Relaxed structures: NaSbO3/PbTiO3 on NaSbO3(001)

Each layer is strained to the substrate's lattice, and an alloy is one ordered cell. In a superlattice, the layers' middles were held while the interfaces relaxed.

Bulk NaSbO3, strained in its (001) plane, started from a⁻a⁻c⁻ tilts (NaSbO3), relaxed in r2SCAN:
{"group": "C2/c", "cell": {"a": 9.438, "b": 5.426, "c": 5.426, "beta": 125.06}, "sites": [["Na", "4e", 0, 0.2479, 0.75], ["O", "4e", 0, 0.1714, 0.25], ["O", "8f", 0.2111, 0.4551, 0.7561], ["Sb", "4d", 0.25, 0.25, 0.5]]}

Bulk PbTiO3, strained in its (001) plane, started from a⁻a⁻c⁺ tilts (PbTiO3), relaxed in r2SCAN:
{"group": "Pnma", "cell": {"a": 5.426, "b": 8.067, "c": 5.426}, "sites": [["O", "4c", 0, 0.25, 0.0009], ["O", "8d", 0.2247, 0.0004, 0.7247], ["Pb", "4c", 0.0002, 0.75, 0.5001], ["Ti", "4a", 0, 0, 0]]}

Bulk PbTiO3, strained in its (001) plane, started from a⁻a⁻c⁻ tilts (PbTiO3), relaxed in r2SCAN:
{"group": "C2/c", "cell": {"a": 9.722, "b": 5.426, "c": 5.426, "beta": 123.92}, "sites": [["O", "4e", 0, 0.2502, 0.25], ["O", "8f", 0.2499, 0.0292, 0.2207], ["Pb", "4e", 0, 0.25, 0.75], ["Ti", "4d", 0.25, 0.25, 0.5]]}

A superlattice of the two layers (11 Na, 72 O, 13 Pb, 11 Sb and 13 Ti atoms), relaxed in r2SCAN:
120
Lattice="5.426 0 0 0 5.426 0 0 -0.0014 47.3431" pbc="T T T"
Sb 0.01 5.402 0.024
Ti 2.695 2.686 0.126
O 3.868 1.156 0.176
O 4.262 3.845 0.18
O 0.422 0.095 1.947
Na 5.413 2.554 1.872
O 2.349 2.777 1.942
Na 2.739 5.258 1.87
O 3.8 1.083 3.523
O 4.338 3.801 3.514
Sb 2.72 2.705 3.865
Sb 5.42 5.42 3.861
O 1.099 1.597 4.191
O 1.613 4.309 4.186
Na 2.674 0.199 5.761
O 3.194 2.583 5.773
Na 0.041 2.915 5.763
O 4.948 5.292 5.773
O 1.101 1.603 7.338
O 1.612 4.316 7.338
Sb 0 0 7.681
Sb 2.713 2.713 7.681
O 3.814 1.11 8.024
O 4.325 3.823 8.024
O 0.473 0.125 9.601
Na 5.388 2.51 9.601
O 2.24 2.838 9.601
Na 2.751 5.223 9.601
O 3.814 1.11 11.178
O 4.325 3.823 11.178
Sb 0 0 11.522
Sb 2.713 2.713 11.522
O 1.101 1.603 11.865
O 1.612 4.316 11.865
Na 2.675 0.203 13.442
O 3.186 2.588 13.442
Na 0.038 2.916 13.442
O 4.953 5.301 13.442
O 1.098 1.606 15.01
O 1.613 4.322 15.038
Sb 5.42 0.006 15.357
Sb 2.714 2.711 15.357
O 3.805 1.104 15.692
O 4.326 3.822 15.703
O 0.432 0.161 17.276
Na 5.403 2.536 17.287
O 2.267 2.793 17.276
Na 2.731 5.23 17.276
O 3.784 1.086 18.942
O 4.323 3.823 18.885
Sb 5.425 0.002 19.199
Sb 2.703 2.711 19.203
O 1.641 4.361 19.369
O 1.059 1.652 19.529
O 2.994 2.757 21.153
O 5.219 5.322 21.157
Pb 2.709 0.035 21.357
Na 5.418 2.776 21.4
O 1.283 1.447 23.055
O 1.427 4.145 23.112
Ti 5.421 0.014 23.18
Ti 2.723 2.728 23.175
O 4.007 1.3 23.266
O 4.128 4.028 23.296
O 0.096 0.025 25.178
Pb 2.719 0.005 25.193
Pb 0.008 2.718 25.152
O 2.631 2.699 25.179
O 3.922 4.222 27.146
Ti 0.011 0.005 27.185
O 1.52 1.198 27.23
O 4.227 1.509 27.155
Ti 2.71 2.715 27.183
O 1.204 3.914 27.212
O 2.739 2.718 29.198
Pb 5.422 2.713 29.194
Pb 2.722 5.422 29.2
O 5.405 5.423 29.198
Ti 0 -0.001 31.208
O 3.911 1.197 31.208
O 1.198 1.515 31.207
Ti 2.713 2.712 31.208
O 4.228 3.91 31.208
O 1.515 4.228 31.207
O 0.001 -0.001 33.224
Pb 2.713 -0.001 33.224
Pb 0 2.712 33.224
O 2.712 2.712 33.224
Ti 0 -0.001 35.241
O 1.515 1.197 35.242
O 4.228 1.514 35.241
Ti 2.713 2.712 35.241
O 1.198 3.91 35.242
O 3.911 4.227 35.241
Pb 2.713 -0.001 37.258
O 5.425 -0.001 37.258
Pb 0 2.712 37.258
O 2.714 2.712 37.258
Ti 0.004 0.002 39.215
O 3.912 1.193 39.284
O 1.183 1.523 39.253
Ti 2.71 2.715 39.313
O 4.238 3.917 39.285
O 1.519 4.248 39.253
O 2.665 2.72 41.243
O 0.051 0.006 41.294
Pb 2.709 0.002 41.274
Pb 0.008 2.714 41.275
Ti 5.419 0.001 43.198
O 4.195 1.488 43.23
O 3.946 4.208 43.226
O 1.461 1.257 43.345
O 1.241 3.974 43.346
Ti 2.725 2.714 43.386
Pb 2.719 0.004 45.271
Pb 0.002 2.719 45.274
O 2.845 2.716 45.279
O 5.25 5.411 45.366
O 1.181 1.538 47.146
O 1.562 4.229 47.147
